Relaxed point defects in YZnAsO (P4/nmm)

Each is one defect in a periodic cell, named by the atoms that it adds and removes. Nearby atoms may have rearranged, and its site needn't be the most stable one. Unless it was free, the lattice is the bulk crystal's, which may come from another functional.

One O vacancy (As16O15Y16Zn16, charge +1, atomic moments summing to 0.5 μB), loosely relaxed in r2SCAN+rVV10:
63
Lattice="-7.8485 -7.8485 0 7.8485 -7.8485 0 0 -7.8485 8.8191" pbc="T T T"
Zn 0.987 -12.767 0.021
Zn -4.902 -10.772 0.025
Zn 2.945 -10.809 0.025
Zn -6.86 -8.818 0.02
Zn -2.956 -8.813 0.033
Zn 2.946 -6.866 0.001
Zn -2.953 -4.922 0.033
As -0.989 -12.752 1.593
As 2.937 -12.787 1.649
As -4.913 -8.794 1.648
As -0.964 -8.811 1.581
As 2.939 -8.829 1.603
As 6.86 -8.825 1.592
As -0.961 -4.918 1.581
As 2.94 -4.902 1.605
Y 0.887 -14.714 3.24
Y -2.962 -14.714 3.316
Y -6.859 -10.788 3.328
Y -2.951 -10.791 3.328
Y 0.989 -10.791 3.327
Y 4.898 -10.788 3.326
Y -2.858 -6.866 3.252
Y 0.993 -6.865 3.318
O 1.028 -16.628 4.412
O -0.994 -14.714 4.393
O -2.945 -12.751 4.408
O 1.027 -12.799 4.41
O 4.856 -12.799 4.401
O -4.908 -10.801 4.418
O -0.984 -10.79 4.406
O 2.941 -10.778 4.416
O 6.864 -10.789 4.406
O -2.993 -8.781 4.403
O 0.976 -8.829 4.41
O 4.903 -8.828 4.408
O -0.975 -6.866 4.4
O 2.939 -6.866 4.408
O 0.976 -4.902 4.411
Y -0.987 -16.669 5.485
Y -4.912 -12.767 5.501
Y -0.986 -12.759 5.484
Y 6.861 -12.757 5.487
Y -0.987 -8.822 5.488
Y 2.937 -8.812 5.501
Y 2.935 -16.764 5.566
Y 2.936 -12.664 5.563
As 0.991 -18.652 7.223
As -2.947 -18.631 7.228
As -6.871 -14.717 7.213
As -2.944 -14.717 7.215
As 1.035 -14.713 7.152
As 4.866 -14.713 7.174
As -2.947 -10.801 7.23
As 0.994 -10.78 7.222
Zn -0.979 -18.636 8.809
Zn 0.998 -16.664 8.795
Zn 4.894 -16.67 8.816
Zn -4.907 -14.714 8.806
Zn -0.95 -14.713 8.753
Zn 6.845 -14.714 8.773
Zn 1.002 -12.764 8.797
Zn 4.894 -12.758 8.818
Zn -0.977 -10.791 8.809

One As vacancy (As15O16Y16Zn16, charge -3), loosely relaxed in r2SCAN+rVV10:
63
Lattice="-7.8485 -7.8485 0 7.8485 -7.8485 0 0 -7.8485 8.8191" pbc="T T T"
Zn 0.99 -12.791 0.045
Zn -0.937 -10.783 0.041
Zn -2.779 -8.676 0.038
Zn 6.778 -6.87 0.008
Zn -0.936 -2.93 0.042
Zn -2.99 -12.761 0.089
Zn 2.963 -10.83 0.058
Zn -4.891 -10.749 0.053
Zn 4.83 -8.825 0.071
Zn -6.878 -8.749 0.095
Zn -2.766 -5.075 0.061
As -0.835 -4.919 1.538
As -0.968 -12.784 1.623
As 2.969 -12.826 1.621
As -0.946 -8.859 1.637
As -4.889 -8.778 1.622
As 6.839 -8.807 1.635
As 2.951 -8.91 1.686
As 2.944 -4.846 1.656
Y -3.001 -14.721 3.299
Y -6.91 -10.819 3.339
Y 0.911 -6.866 3.251
Y 0.971 -14.724 3.386
Y -2.962 -10.808 3.351
Y 0.94 -10.781 3.35
Y 4.859 -10.785 3.354
Y -3.014 -6.882 3.373
O -1.035 -14.724 4.342
O -2.988 -12.768 4.426
O 4.85 -12.762 4.43
O -4.941 -10.8 4.449
O 6.83 -10.801 4.443
O 0.933 -8.812 4.409
O 4.857 -8.828 4.432
O -1.043 -6.867 4.425
O 2.875 -6.866 4.37
O 0.934 -4.924 4.426
O 0.953 -16.692 4.451
O 0.955 -12.755 4.453
O -1.012 -10.804 4.471
O 2.905 -10.795 4.464
O -3 -8.84 4.455
O 2.881 -14.726 4.567
Y -1.034 -16.645 5.528
Y -4.948 -12.791 5.509
Y -1.031 -12.809 5.528
Y 6.825 -12.754 5.512
Y -1.015 -8.836 5.515
Y 2.896 -8.791 5.506
Y 2.887 -16.737 5.584
Y 2.882 -12.72 5.592
As -6.981 -14.704 7.225
As -2.98 -14.723 7.197
As 1.03 -10.602 7.239
As 1.032 -18.732 7.251
As -2.918 -18.641 7.287
Zn 0.498 -14.734 7.286
As 4.771 -14.721 7.286
As -2.917 -10.814 7.291
Zn 0.986 -12.754 8.547
Zn 0.952 -16.602 8.747
Zn -4.911 -14.719 8.733
Zn 2.615 -14.672 8.688

One As vacancy (As15O16Y16Zn16, charge -1), loosely relaxed in r2SCAN+rVV10:
63
Lattice="-7.8485 -7.8485 0 7.8485 -7.8485 0 0 -7.8485 8.8191" pbc="T T T"
Zn -4.917 -10.815 0.043
Zn -2.939 -8.77 0.042
Zn -0.955 -14.717 0.059
Zn 0.98 -12.726 0.065
Zn -0.962 -10.762 0.058
Zn 2.93 -10.775 0.051
Zn -6.867 -8.864 0.06
Zn 4.902 -8.79 0.055
Zn -4.956 -6.874 0.068
Zn -2.939 -4.967 0.051
Zn 4.901 -4.949 0.053
Zn -0.959 -2.977 0.055
As -0.935 -8.735 1.497
As -0.937 -4.992 1.511
As 2.909 -4.953 1.539
As 2.92 -8.792 1.55
As -0.967 -12.757 1.656
As 2.927 -12.763 1.662
As -4.917 -8.835 1.659
As 6.885 -8.832 1.655
Y -2.96 -14.717 3.316
Y -2.948 -10.798 3.32
Y 4.901 -10.785 3.32
Y -2.924 -6.867 3.32
Y 0.976 -6.868 3.253
Y 0.988 -14.717 3.428
Y -6.862 -10.77 3.362
Y 0.987 -10.814 3.359
O -0.988 -18.634 4.416
O -2.96 -12.753 4.41
O 4.921 -12.751 4.402
O -4.898 -10.785 4.428
O -0.988 -10.797 4.411
O 2.949 -10.799 4.427
O -2.928 -8.833 4.4
O 0.978 -8.83 4.395
O 4.89 -8.831 4.413
O -0.969 -6.868 4.392
O 2.918 -6.867 4.38
O 0.978 -4.906 4.398
O 0.984 -16.658 4.541
O -0.997 -14.716 4.481
O 2.954 -14.715 4.507
O 0.984 -12.774 4.54
Y -1.035 -16.683 5.539
Y 2.997 -16.689 5.55
Y -4.919 -12.768 5.489
Y 6.872 -12.76 5.49
Y -1.035 -12.748 5.539
Y 2.999 -12.741 5.549
Y -0.976 -8.825 5.488
Y 2.929 -8.815 5.488
As 0.984 -18.593 7.247
As -3.154 -14.717 7.208
As 5.059 -14.722 7.214
As 0.985 -10.839 7.244
As -2.932 -18.639 7.279
As -6.883 -14.716 7.271
As -2.935 -10.796 7.282
Zn -0.843 -14.713 8.218
Zn 2.816 -14.722 8.35
Zn 0.991 -16.409 8.563
Zn 0.977 -13.029 8.554

One As vacancy (As15O16Y16Zn16, charge -2, atomic moments summing to 0.6 μB), relaxed in r2SCAN+rVV10:
63
Lattice="-7.8485 -7.8485 0 7.8485 -7.8485 0 0 -7.8485 8.8191" pbc="T T T"
Zn -4.872 -10.752 0.038
Zn -0.966 -10.781 0.048
Zn 2.972 -10.835 0.042
Zn 0.978 -8.784 0.012
Zn -2.789 -8.671 0.011
Zn -2.794 -5.069 0.018
Zn 0.982 -4.948 0.002
Zn -0.966 -2.953 0.045
Zn 0.981 -12.787 0.062
Zn -6.868 -8.803 0.073
Zn 4.851 -8.83 0.054
Zn 4.854 -4.904 0.054
As -0.994 -12.775 1.614
As 2.963 -12.806 1.612
As -4.882 -8.788 1.612
As -0.94 -8.818 1.606
As 6.851 -8.81 1.615
As -0.934 -4.92 1.599
As 2.959 -8.894 1.675
As 2.962 -4.844 1.669
Y -3.004 -14.717 3.292
Y -6.907 -10.806 3.345
Y -2.967 -10.8 3.34
Y 0.941 -10.781 3.346
Y 4.879 -10.784 3.34
Y 0.909 -6.867 3.286
Y 0.975 -14.717 3.366
Y -2.989 -6.87 3.357
O -1.033 -14.717 4.323
O -1.014 -18.634 4.445
O 0.957 -16.678 4.444
O -2.99 -12.761 4.412
O 0.957 -12.757 4.445
O 4.862 -12.752 4.43
O -4.937 -10.794 4.444
O -1.013 -10.8 4.448
O 2.911 -10.79 4.445
O -2.986 -8.834 4.434
O 0.935 -8.823 4.427
O 4.859 -8.824 4.414
O -1.036 -6.868 4.448
O 2.877 -6.868 4.372
O 0.936 -4.913 4.429
O 2.894 -14.717 4.53
Y 2.907 -16.718 5.546
Y -1.036 -16.626 5.506
Y -4.94 -12.788 5.5
Y -1.038 -12.809 5.506
Y 2.906 -12.716 5.545
Y 6.827 -12.741 5.512
Y -1.02 -8.844 5.514
Y 2.907 -8.796 5.5
As -6.966 -14.719 7.239
As -2.996 -14.717 7.173
As 1.009 -18.676 7.264
As -2.921 -18.628 7.264
Zn 0.49 -14.718 7.331
As 4.737 -14.716 7.275
As -2.923 -10.807 7.267
As 1.011 -10.751 7.26
Zn -4.909 -14.722 8.75
Zn 2.654 -14.717 8.777
Zn 6.774 -14.717 8.816

One As vacancy (As15O16Y16Zn16, charge -4, atomic moments summing to 0.5 μB), relaxed in r2SCAN+rVV10:
63
Lattice="-7.8485 -7.8485 0 7.8485 -7.8485 0 0 -7.8485 8.8191" pbc="T T T"
Zn 0.981 -12.786 0.04
Zn -4.934 -10.795 0.048
Zn -0.952 -10.771 0.032
Zn 2.918 -10.792 0.048
Zn -2.782 -8.693 0.043
Zn 6.816 -6.862 0.017
Zn -2.78 -5.053 0.047
Zn -0.97 -2.947 0.038
Zn -6.873 -8.786 0.054
Zn 4.815 -8.809 0.073
Zn 4.836 -4.916 0.084
As -0.987 -12.766 1.617
As 2.956 -12.808 1.591
As -4.892 -8.789 1.593
As 6.846 -8.806 1.615
As -0.976 -8.888 1.686
As 2.946 -8.901 1.694
As -0.961 -4.854 1.67
As 2.943 -4.853 1.679
Y -3.008 -14.721 3.314
Y -6.903 -10.826 3.344
Y 0.948 -10.77 3.35
Y -2.96 -6.874 3.334
Y 0.928 -6.871 3.251
Y 0.969 -14.719 3.352
Y -2.962 -10.798 3.383
Y 4.881 -10.794 3.383
O -1.034 -14.72 4.319
O 0.959 -16.696 4.383
O 2.924 -14.72 4.436
O 0.96 -12.747 4.394
O 0.946 -8.813 4.426
O -1.014 -6.871 4.433
O 2.882 -6.871 4.402
O 0.945 -4.929 4.428
O -1.004 -18.637 4.484
O -2.977 -16.672 4.456
O -2.978 -12.768 4.453
O 4.863 -12.769 4.461
O -4.942 -10.789 4.472
O -1.004 -10.806 4.489
O 2.906 -10.805 4.48
O -2.987 -8.824 4.467
Y -0.987 -16.621 5.54
Y -4.943 -12.779 5.523
Y -0.99 -12.824 5.541
Y 6.837 -12.756 5.53
Y -1.011 -8.834 5.529
Y 2.907 -8.811 5.524
Y 2.857 -16.659 5.571
Y 2.862 -12.783 5.574
Zn 0.71 -14.732 7.127
As -6.946 -14.715 7.22
As -2.926 -14.721 7.207
As 0.994 -18.721 7.251
As -2.947 -18.638 7.29
As 4.839 -14.712 7.285
As -2.948 -10.804 7.289
As 0.99 -10.684 7.25
Zn 2.621 -14.673 8.64
Zn -4.886 -14.721 8.712
Zn 0.814 -12.898 8.668
Zn 0.857 -16.5 8.752

One Zn vacancy (As16O16Y16Zn15, charge -2), loosely relaxed in r2SCAN+rVV10:
63
Lattice="-7.8485 -7.8485 0 7.8485 -7.8485 0 0 -7.8485 8.8191" pbc="T T T"
Zn 1.134 -12.898 0.004
Zn -2.933 -12.748 0.012
Zn -4.9 -10.761 0.034
Zn 2.946 -10.821 0.032
Zn 0.973 -8.837 0.011
Zn 4.913 -8.839 0.011
Zn -6.715 -8.684 0.006
Zn -3.097 -8.68 0.004
Zn -3.097 -5.053 0.005
Zn 0.972 -4.901 0.009
As -0.957 -12.756 1.569
As 2.946 -12.747 1.647
As -4.901 -8.843 1.647
As -1.003 -8.821 1.57
As 2.941 -8.804 1.598
As 6.89 -8.825 1.569
As -1.003 -4.912 1.569
As 2.942 -4.924 1.597
Y -2.921 -14.716 3.311
Y 1.025 -14.715 3.286
Y -6.84 -10.782 3.324
Y -2.957 -10.78 3.321
Y 1.01 -10.8 3.322
Y 4.889 -10.801 3.321
Y -2.969 -6.867 3.289
Y 0.977 -6.867 3.311
O 0.988 -16.674 4.416
O -0.952 -14.715 4.374
O 2.947 -14.716 4.43
O -2.935 -12.754 4.395
O 0.988 -12.755 4.415
O 4.908 -12.756 4.413
O -4.901 -10.812 4.444
O -0.978 -10.792 4.404
O 2.946 -10.77 4.444
O 6.868 -10.789 4.402
O -2.941 -8.827 4.415
O 0.985 -8.828 4.402
O 4.912 -8.828 4.397
O -0.998 -6.867 4.374
O 2.948 -6.868 4.375
O 0.985 -4.907 4.4
Y -0.988 -16.658 5.493
Y 2.946 -16.689 5.506
Y -4.902 -12.79 5.518
Y -0.987 -12.772 5.492
Y 6.876 -12.769 5.491
Y 2.947 -12.742 5.504
Y -0.973 -8.812 5.493
Y 2.946 -8.794 5.521
As 0.99 -18.651 7.239
As -2.945 -18.631 7.24
As -6.851 -14.714 7.172
As -2.947 -14.71 7.166
As 1 -14.717 7.22
As 4.897 -14.717 7.223
As -2.944 -10.806 7.239
As 0.993 -10.783 7.239
Zn -0.979 -18.637 8.807
Zn -1.02 -14.714 8.755
Zn 2.946 -14.714 8.811
Zn 6.914 -14.713 8.757
Zn -0.978 -10.79 8.806

One interstitial O atom (As16O17Y16Zn16, charge -2), relaxed in r2SCAN+rVV10:
65
Lattice="-7.8485 -7.8485 0 7.8485 -7.8485 0 0 -7.8485 8.8191" pbc="T T T"
Zn -0.876 -14.72 0.156
Zn 0.984 -12.811 0.202
Zn -6.864 -8.79 0.249
Zn -4.995 -6.87 0.166
O 1.001 -14.744 1.231
As -1.127 -12.606 1.63
As 3.091 -12.591 1.627
As -4.732 -8.997 1.632
As 6.696 -8.982 1.634
As -0.961 -8.804 1.553
As 2.924 -8.802 1.554
As -0.961 -4.927 1.553
As 2.925 -4.929 1.553
Y -2.937 -14.717 3.314
Y -6.86 -10.788 3.308
Y -2.936 -10.789 3.338
Y 0.988 -10.793 3.312
Y 4.909 -10.791 3.338
Y -2.941 -6.868 3.307
Y 0.987 -6.868 3.273
Y 0.984 -14.712 3.356
O -0.975 -6.867 4.347
O -0.969 -18.652 4.415
O -2.956 -16.668 4.427
O 0.984 -16.703 4.408
O -1.008 -14.715 4.418
O 2.969 -14.714 4.409
O -2.955 -12.762 4.421
O 4.921 -12.764 4.416
O 0.984 -12.724 4.416
O -4.915 -10.805 4.421
O -0.969 -10.777 4.418
O 2.933 -10.775 4.423
O -2.926 -8.818 4.423
O 0.984 -8.825 4.357
O 2.939 -6.866 4.359
O 0.985 -4.907 4.35
Y -0.984 -16.683 5.485
Y 2.947 -16.681 5.484
Y -4.936 -12.779 5.492
Y 6.895 -12.78 5.487
Y -0.987 -12.747 5.486
Y 2.949 -12.749 5.487
Y -0.954 -8.8 5.492
Y 2.913 -8.801 5.496
As -2.927 -18.649 7.137
As -6.872 -14.704 7.127
As -2.938 -10.789 7.135
As 0.983 -18.66 7.228
As -2.991 -14.713 7.232
As 0.983 -14.705 7.163
As 4.946 -14.711 7.225
As 0.985 -10.748 7.239
Zn -0.991 -18.625 8.772
Zn 2.968 -18.618 8.759
Zn -2.927 -16.694 8.768
Zn 0.982 -16.665 8.791
Zn 4.893 -16.687 8.768
Zn -0.981 -14.712 8.76
Zn 2.945 -14.713 8.764
Zn -2.936 -12.735 8.781
Zn 0.982 -12.748 8.79
Zn 4.902 -12.744 8.783
Zn -1.004 -10.802 8.769
Zn 2.977 -10.807 8.76

One interstitial As atom (As17O16Y16Zn16, charge +1), loosely relaxed in r2SCAN+rVV10:
65
Lattice="-7.8485 -7.8485 0 7.8485 -7.8485 0 0 -7.8485 8.8191" pbc="T T T"
Zn -0.976 -10.806 0.023
Zn 2.94 -10.828 0.019
Zn -4.823 -6.776 0.009
Zn -0.93 -6.8 0.018
Zn -2.902 -12.726 0.116
Zn 1.05 -12.695 0.111
Zn -2.944 -4.907 0.122
Zn 0.995 -4.872 0.119
As 0.24 -16.211 1.486
As 5.884 -9.181 1.537
As -4.883 -8.816 1.498
As 3.003 -8.807 1.515
As -0.934 -12.751 1.637
As -0.995 -8.805 1.571
As -0.964 -4.869 1.646
As 2.973 -4.871 1.618
As 2.968 -12.736 1.715
Y -2.885 -14.727 3.349
Y -2.909 -10.761 3.293
Y 0.997 -6.832 3.283
Y 1.013 -10.783 3.372
Y -6.864 -10.723 3.353
Y -2.916 -6.82 3.382
Y 4.889 -10.815 3.532
Y 1.068 -14.613 3.571
O -2.906 -12.731 4.33
O -4.881 -10.742 4.342
O 2.971 -6.849 4.319
O 1.002 -4.867 4.332
O -0.971 -10.756 4.392
O -2.915 -8.809 4.403
O 1.001 -8.79 4.383
O -0.939 -6.844 4.401
O -0.942 -18.589 4.466
O 1.019 -16.653 4.529
O -2.922 -16.639 4.534
O -0.963 -14.703 4.472
O 3.023 -14.686 4.541
O 4.941 -12.765 4.511
O 1.006 -12.667 4.536
O 2.924 -10.751 4.511
Y -4.878 -12.722 5.387
Y -0.956 -8.802 5.447
Y 2.986 -16.698 5.517
Y -1.016 -12.711 5.498
Y 6.944 -12.727 5.495
Y 2.951 -8.745 5.484
Y -0.952 -16.649 5.579
Y 2.978 -12.711 5.617
As -6.659 -14.482 7.077
As -3.07 -10.956 7.097
As -2.929 -18.668 7.22
As 0.977 -18.64 7.246
As -2.877 -14.637 7.223
As 1.035 -14.638 7.247
As 5.026 -14.615 7.199
As 0.909 -10.834 7.193
Zn 1.197 -8.737 8.208
Zn 4.779 -16.705 8.289
Zn -2.859 -16.651 8.65
Zn -0.803 -22.387 8.653
Zn 0.966 -16.645 8.736
Zn -1.096 -10.895 8.691
Zn 3.002 -14.653 8.806
Zn 2.951 -10.811 8.776

One interstitial As atom (As17O16Y16Zn16, charge +3), loosely relaxed in r2SCAN+rVV10:
65
Lattice="-7.8485 -7.8485 0 7.8485 -7.8485 0 0 -7.8485 8.8191" pbc="T T T"
Zn 0.971 -12.4 0.024
Zn 2.921 -6.86 0.046
Zn 0.982 -8.812 0.05
Zn -0.941 -6.864 0.058
Zn 0.981 -4.954 0.053
As 1.023 -14.883 0.951
As 2.961 -12.762 1.538
As -0.996 -12.742 1.547
As -4.925 -8.821 1.48
As 6.906 -8.836 1.487
As -1.02 -8.833 1.634
As 2.98 -8.834 1.628
As -0.991 -4.88 1.637
As 2.953 -4.875 1.632
Y -2.934 -10.797 3.327
Y 4.909 -10.793 3.325
Y -2.965 -14.708 3.369
Y -6.864 -10.809 3.372
Y 0.984 -10.776 3.365
Y -2.916 -6.862 3.376
Y 0.985 -6.865 3.373
Y 0.984 -14.698 3.675
O -2.95 -12.741 4.4
O 4.913 -12.741 4.406
O -4.896 -10.787 4.397
O -0.991 -10.789 4.396
O 2.955 -10.794 4.391
O 6.859 -10.789 4.398
O -2.945 -8.837 4.398
O 4.908 -8.836 4.387
O 0.983 -16.721 4.491
O -4.916 -14.712 4.472
O -1.034 -14.715 4.474
O 2.994 -14.716 4.498
O -6.866 -12.762 4.471
O 0.983 -12.699 4.496
O 0.984 -8.823 4.46
O -0.969 -6.863 4.478
Y -1.012 -16.71 5.521
Y 2.971 -16.71 5.53
Y -4.883 -12.717 5.497
Y -1.021 -12.72 5.519
Y 2.982 -12.724 5.524
Y 6.842 -12.719 5.503
Y -1.01 -8.857 5.488
Y 2.972 -8.86 5.483
As -2.789 -14.696 7.136
As 0.981 -10.961 7.103
As -2.948 -18.621 7.187
As 0.981 -18.566 7.175
As 4.792 -14.698 7.155
As -2.938 -10.784 7.19
As -6.862 -14.741 7.274
As 0.985 -14.732 7.258
Zn -4.583 -14.639 8.624
Zn 0.97 -9.222 8.629
Zn 6.564 -14.639 8.683
Zn 2.954 -10.873 8.746
Zn -1.025 -18.564 8.787
Zn 2.982 -18.569 8.786
Zn -2.891 -16.661 8.769
Zn 4.862 -16.671 8.778
Zn -2.874 -12.713 8.815
Zn 4.845 -12.705 8.817
Zn -0.996 -10.879 8.75

One interstitial As atom (As17O16Y16Zn16, charge -1), loosely relaxed in r2SCAN+rVV10:
65
Lattice="-7.8485 -7.8485 0 7.8485 -7.8485 0 0 -7.8485 8.8191" pbc="T T T"
Zn 0.905 -12.661 0.004
Zn 0.892 -8.795 0.03
Zn 4.926 -8.797 0.046
Zn 0.923 -4.935 0.003
Zn 4.91 -4.934 0.005
Zn -2.928 -4.815 0.003
Zn -0.98 -14.696 0.083
Zn -1.04 -10.746 0.088
Zn -6.84 -8.784 0.098
Zn -3.04 -8.793 0.103
Zn -1.037 -6.84 0.082
Zn -0.973 -2.891 0.094
As 2.914 -12.547 1.492
As -4.935 -10.066 1.507
As -4.939 -7.67 1.488
As 2.919 -5.113 1.493
As -1.015 -12.717 1.641
As 2.902 -8.799 1.569
As -1.004 -4.869 1.638
As -1.042 -8.795 1.656
As 6.864 -8.789 1.66
Y -2.985 -14.688 3.313
Y 0.971 -10.751 3.324
Y 4.868 -10.749 3.306
Y 0.974 -6.836 3.326
Y 0.978 -14.654 3.413
Y -6.871 -10.784 3.438
Y -2.969 -10.787 3.405
Y -2.973 -6.805 3.379
O 0.99 -16.64 4.433
O -4.933 -14.694 4.438
O -1.03 -14.688 4.376
O -6.873 -12.746 4.431
O -2.984 -12.747 4.428
O 0.971 -12.694 4.423
O 4.863 -12.694 4.415
O -0.992 -10.764 4.407
O 2.917 -10.745 4.423
O 6.813 -10.748 4.378
O -2.994 -8.793 4.413
O 0.971 -8.794 4.401
O 4.856 -8.796 4.398
O -1 -6.825 4.395
O 2.926 -14.659 4.535
O -4.921 -10.778 4.556
Y -1.019 -16.641 5.466
Y -4.923 -12.743 5.531
Y -1.013 -12.728 5.499
Y 2.924 -12.698 5.513
Y 6.835 -12.714 5.49
Y -1.017 -8.79 5.47
Y 2.915 -8.796 5.497
Y 2.929 -16.639 5.561
As -2.826 -18.629 7.151
As 0.891 -18.573 7.214
As -7.038 -14.659 7.152
As -2.836 -14.665 7.156
As 0.882 -14.716 7.199
As 4.948 -14.716 7.205
As 0.806 -10.765 7.153
As -2.91 -10.724 7.222
Zn 2.913 -11.062 8.235
Zn -4.937 -14.366 8.289
Zn 2.911 -18.506 8.731
Zn 2.913 -14.81 8.683

One interstitial As atom (As17O16Y16Zn16, charge -3), loosely relaxed in r2SCAN+rVV10:
65
Lattice="-7.8485 -7.8485 0 7.8485 -7.8485 0 0 -7.8485 8.8191" pbc="T T T"
Zn -6.837 -8.867 0.042
Zn -2.99 -8.869 0.031
Zn 2.945 -6.874 0.032
Zn -0.888 -14.708 0.141
Zn -2.864 -12.783 0.096
Zn -0.935 -10.799 0.07
Zn 0.926 -8.795 0.095
Zn 4.958 -8.808 0.067
Zn -1.066 -6.856 0.148
Zn 0.921 -4.938 0.067
Zn -1.014 -2.947 0.077
As -4.916 -6.99 1.39
As -4.915 -9.528 1.518
As -0.843 -12.737 1.614
As 2.945 -8.777 1.617
As 2.944 -4.953 1.599
As -1.063 -4.89 1.635
As 2.965 -12.155 1.738
As 6.879 -8.85 1.687
As -1.022 -8.844 1.681
Y -2.969 -14.712 3.331
Y 0.99 -6.853 3.342
Y 1.026 -14.663 3.445
Y -6.84 -10.806 3.385
Y -2.972 -10.809 3.355
Y 1.033 -10.79 3.406
Y 4.868 -10.775 3.411
Y -2.963 -6.811 3.411
O -0.978 -18.639 4.421
O -2.966 -16.653 4.438
O 1.028 -16.664 4.422
O -4.917 -14.707 4.444
O -1 -14.703 4.362
O -6.865 -12.762 4.446
O -2.962 -12.766 4.429
O -1.001 -10.815 4.401
O -2.987 -8.822 4.409
O 0.99 -8.818 4.402
O -0.983 -6.852 4.402
O 1.006 -12.733 4.515
O 4.891 -12.732 4.506
O -4.905 -10.792 4.518
O 2.954 -14.687 4.577
O 2.941 -10.757 4.608
Y -0.978 -16.663 5.466
Y -1.006 -12.764 5.509
Y 6.869 -12.759 5.535
Y -1.007 -8.839 5.454
Y 2.946 -16.679 5.568
Y -4.908 -12.743 5.556
Y 2.95 -12.737 5.625
Y 2.921 -8.781 5.558
As -2.687 -14.864 7.123
As 0.685 -7.073 7.096
As -2.819 -18.709 7.209
As 0.909 -18.542 7.188
As 0.856 -10.86 7.205
As -2.87 -10.732 7.192
As 0.939 -14.726 7.289
As 4.935 -14.722 7.294
Zn -4.939 -14.401 7.909
Zn 2.943 -11.035 8.476
Zn 2.947 -18.46 8.642
Zn 1.291 -20.553 8.67
Zn -3.194 -12.736 8.73

One interstitial As atom (As17O16Y16Zn16, charge +2, atomic moments summing to 0.6 μB), loosely relaxed in r2SCAN+rVV10:
65
Lattice="-7.8485 -7.8485 0 7.8485 -7.8485 0 0 -7.8485 8.8191" pbc="T T T"
Zn 2.941 -10.76 0.006
Zn -0.977 -10.741 0.004
Zn 0.982 -8.782 0.045
Zn 2.931 -6.834 0.044
Zn 0.984 -4.901 0.025
Zn -2.956 -12.695 0.051
Zn -0.954 -6.832 0.054
Zn -2.924 -4.856 0.056
Zn 0.98 -2.073 0.528
As -6.858 -7.592 0.796
As -4.756 -8.937 1.52
As 6.722 -8.931 1.527
As 2.945 -12.753 1.575
As -0.983 -12.724 1.587
As -1.042 -8.809 1.613
As 3.009 -8.817 1.603
As -0.981 -4.869 1.62
As 2.947 -4.875 1.62
Y 0.986 -10.749 3.334
Y -2.956 -14.681 3.365
Y -6.861 -10.818 3.444
Y -2.921 -10.777 3.352
Y 4.898 -10.773 3.351
Y -2.922 -6.83 3.362
Y 0.987 -6.834 3.351
Y 0.99 -14.602 3.496
O -0.989 -18.616 4.426
O -2.936 -16.65 4.421
O 0.986 -16.649 4.396
O -4.913 -14.683 4.447
O -0.998 -14.674 4.428
O 2.967 -14.674 4.447
O -2.939 -12.724 4.412
O 4.905 -12.723 4.413
O -4.893 -10.769 4.432
O -0.972 -10.758 4.417
O 2.939 -10.757 4.409
O -2.944 -8.799 4.42
O 0.983 -8.792 4.402
O -0.97 -6.832 4.444
O -6.864 -12.763 4.502
O 0.985 -12.664 4.474
Y -0.974 -16.645 5.495
Y 2.94 -16.646 5.498
Y -4.872 -12.711 5.518
Y -0.991 -12.705 5.521
Y 2.956 -12.704 5.524
Y 6.835 -12.711 5.517
Y -0.986 -8.804 5.486
Y 2.948 -8.808 5.482
As -2.866 -18.639 7.135
As -2.827 -14.655 7.146
As -3.017 -10.802 7.136
As 0.981 -10.781 7.127
As 0.984 -18.537 7.209
As 4.828 -14.65 7.156
As -6.873 -14.687 7.264
As 0.986 -14.693 7.251
Zn -4.673 -14.568 8.642
Zn -1.127 -10.895 8.635
Zn 3.091 -10.899 8.634
Zn -2.864 -16.651 8.659
Zn 4.826 -16.662 8.65
Zn 6.62 -14.586 8.729
Zn 0.972 -20.434 8.781

One interstitial Y atom (As16O16Y17Zn16, charge +3), loosely relaxed in r2SCAN+rVV10:
65
Lattice="-7.8485 -7.8485 0 7.8485 -7.8485 0 0 -7.8485 8.8191" pbc="T T T"
Zn 4.852 -4.903 0.001
Y 0.982 -14.724 1.395
As -0.973 -12.74 1.527
As 2.95 -12.748 1.527
As -4.888 -8.835 1.521
As 6.865 -8.845 1.523
As -0.979 -8.823 1.584
As 2.939 -8.821 1.582
As -0.976 -4.904 1.586
As 2.933 -4.909 1.586
Y -2.937 -10.784 3.247
Y 4.911 -10.791 3.247
Y -2.946 -14.713 3.345
Y 0.986 -6.865 3.302
Y -6.863 -10.789 3.351
Y 0.985 -10.79 3.351
Y -2.935 -6.865 3.357
Y 0.988 -14.708 4.243
O -2.955 -12.727 4.35
O 4.925 -12.727 4.364
O -4.879 -10.8 4.356
O -1.002 -10.773 4.361
O 2.97 -10.776 4.356
O 6.848 -10.803 4.36
O -2.925 -8.85 4.367
O 0.985 -8.823 4.396
O 4.895 -8.85 4.353
O -0.973 -6.865 4.401
O 2.94 -6.865 4.397
O 0.985 -4.907 4.398
O 0.983 -16.805 4.609
O -1.11 -14.714 4.592
O 3.08 -14.712 4.621
O 0.984 -12.616 4.618
Y -4.897 -12.743 5.437
Y 6.864 -12.742 5.443
Y -0.984 -8.835 5.443
Y 2.951 -8.834 5.438
Y -1.102 -16.796 5.557
Y 3.066 -16.797 5.564
Y -1.106 -12.63 5.556
Y 3.07 -12.628 5.566
As 0.987 -18.564 7.114
As -2.852 -14.713 7.102
As 4.822 -14.711 7.118
As 0.986 -10.87 7.111
As -2.939 -18.641 7.215
As 0.97 -14.717 7.221
As -2.944 -10.8 7.214
As -6.864 -14.727 7.357
Zn 0.985 -20.327 8.645
Zn -4.623 -14.717 8.615
Zn 6.588 -14.718 8.623
Zn 0.986 -9.122 8.656
Zn -0.977 -18.578 8.772
Zn 2.944 -18.582 8.783
Zn -2.879 -16.676 8.785
Zn 0.98 -16.665 8.814
Zn 4.849 -16.682 8.801
Zn -0.974 -14.713 8.811
Zn 2.926 -14.713 8.788
Zn -2.884 -12.758 8.799
Zn 0.979 -12.765 8.812
Zn -0.981 -10.854 8.77
Zn 2.948 -10.854 8.781
